Relaxed structures: P4/nmm BaZrN2(001) on Pnnm FeSe2(101)

2 cells of BaZrN2(001) on 1 of FeSe2(101), with [1-10] along [010]; the film is strained by +1.2% and −2.4% in the plane and +0.9% along its normal. The learned potential PET-MAD placed the film on the substrate, for up to three pairs of terminations. DFT then relaxed up to 6 Å on each side of the interface, with the rest of the substrate held and the rest of the film rigid, and the same atoms of each slab alone.

The interface (12 Ba, 16 Fe, 24 N, 32 Se and 12 Zr atoms), relaxed in r2SCAN+rVV10:
96
Lattice="5.745 0 0 0 5.9593 0 0 0 60.48" pbc="T T F"
Se 2.106 2.134 6.644
Se 0.755 5.115 6.642
Fe 2.791 0.012 7.368
Fe 0.078 2.991 7.366
Se 4.98 0.79 7.742
Se 3.631 3.77 7.74
Se 2.111 0.094 9.492
Se 0.758 3.074 9.491
Fe 0.002 0.926 10.053
Fe 2.87 3.907 10.052
Se 3.629 1.742 10.666
Se 4.986 4.72 10.667
Se 0.75 0.949 12.3
Se 2.122 3.929 12.3
Fe 2.873 1.764 12.911
Fe 0 4.744 12.911
Se 4.995 2.579 13.521
Se 3.623 5.559 13.521
Se 2.122 1.788 15.16
Se 0.75 4.768 15.16
Fe 0 2.603 15.77
Fe 2.873 5.583 15.77
Se 4.995 0.439 16.38
Se 3.623 3.418 16.38
Se 0.75 2.627 18.019
Se 2.122 5.607 18.019
Fe 0 0.463 18.629
Fe 2.873 3.442 18.629
Se 3.623 1.278 19.239
Se 4.995 4.257 19.239
Se 0.75 0.487 20.878
Se 2.122 3.466 20.878
Fe 2.873 1.302 21.488
Fe 0 4.281 21.488
Se 4.995 2.117 22.098
Se 3.623 5.096 22.098
Se 2.113 1.322 23.74
Se 0.753 4.299 23.736
Fe 5.738 2.128 24.345
Fe 2.871 5.108 24.345
Se 3.632 2.979 24.936
Se 4.976 5.956 24.924
Se 0.77 2.227 26.657
Se 2.071 5.2 26.67
Fe 5.667 0.045 27.061
Fe 2.928 3.016 27.077
Se 3.661 0.945 27.766
Se 4.952 3.927 27.777
Ba 2.129 5.274 30.556
Ba 4.992 2.301 30.714
N 2.125 2.531 31.094
N 5.032 5.46 31.11
Zr 2.127 2.436 33.069
Zr 5.006 5.404 33.076
N 0.691 0.945 33.84
N 3.566 0.945 33.833
N 3.562 3.919 33.845
N 0.695 3.919 33.856
Zr 5 2.427 34.561
Zr 2.13 5.411 34.555
N 5 2.429 36.561
N 2.128 5.408 36.561
Ba 2.128 2.43 36.759
Ba 5 5.41 36.759
Ba 5 2.43 39.316
Ba 2.127 5.41 39.316
N 2.127 2.428 39.514
N 4.999 5.408 39.514
Zr 2.127 2.428 41.511
Zr 4.999 5.408 41.511
N 0.691 0.939 42.258
N 3.563 0.938 42.255
N 0.691 3.917 42.255
N 3.563 3.919 42.258
Zr 4.999 2.429 43.002
Zr 2.127 5.409 43.002
N 5 2.429 44.998
N 2.128 5.408 44.998
Ba 2.128 2.43 45.196
Ba 5 5.41 45.196
Ba 5 2.43 47.753
Ba 2.127 5.41 47.753
N 2.127 2.428 47.951
N 4.999 5.408 47.951
Zr 2.128 2.426 49.946
Zr 5 5.406 49.946
N 0.691 0.934 50.677
N 3.564 0.934 50.677
N 0.692 3.914 50.677
N 3.564 3.914 50.677
Zr 5.001 2.426 51.424
Zr 2.128 5.406 51.424
N 5.001 2.419 53.404
N 2.128 5.399 53.404
Ba 2.137 2.433 53.774
Ba 5.009 5.413 53.774

The strained slab of P4/nmm BaZrN2(001) alone (12 Ba, 24 N and 12 Zr atoms), relaxed in r2SCAN+rVV10:
48
Lattice="5.745 0 0 0 5.9593 0 0 0 38.4" pbc="T T F"
Ba 4.977 2.507 7.776
Ba 2.104 5.486 7.777
N 2.104 2.35 8.056
N 4.977 5.33 8.056
Zr 2.104 2.402 10.035
Zr 4.976 5.381 10.035
N 0.67 0.908 10.78
N 3.538 0.908 10.78
N 0.665 3.887 10.779
N 3.542 3.888 10.78
Zr 4.976 2.397 11.52
Zr 2.103 5.377 11.52
N 4.975 2.394 13.512
N 2.103 5.374 13.512
Ba 2.103 2.396 13.71
Ba 4.975 5.376 13.71
Ba 4.975 2.396 16.267
Ba 2.103 5.376 16.267
N 2.102 2.394 16.466
N 4.975 5.374 16.466
Zr 2.102 2.394 18.462
Zr 4.975 5.374 18.462
N 0.666 0.905 19.209
N 3.538 0.904 19.206
N 0.666 3.883 19.206
N 3.538 3.885 19.209
Zr 4.974 2.395 19.953
Zr 2.102 5.375 19.953
N 4.975 2.394 21.949
N 2.103 5.374 21.949
Ba 2.103 2.396 22.147
Ba 4.975 5.376 22.147
Ba 4.975 2.396 24.704
Ba 2.103 5.376 24.704
N 2.102 2.394 24.902
N 4.975 5.374 24.902
Zr 2.103 2.392 26.897
Zr 4.976 5.372 26.897
N 0.667 0.9 27.628
N 3.54 0.9 27.628
N 0.667 3.88 27.628
N 3.539 3.88 27.628
Zr 4.976 2.392 28.376
Zr 2.103 5.372 28.376
N 4.976 2.385 30.355
N 2.103 5.365 30.355
Ba 2.112 2.399 30.726
Ba 4.985 5.379 30.726
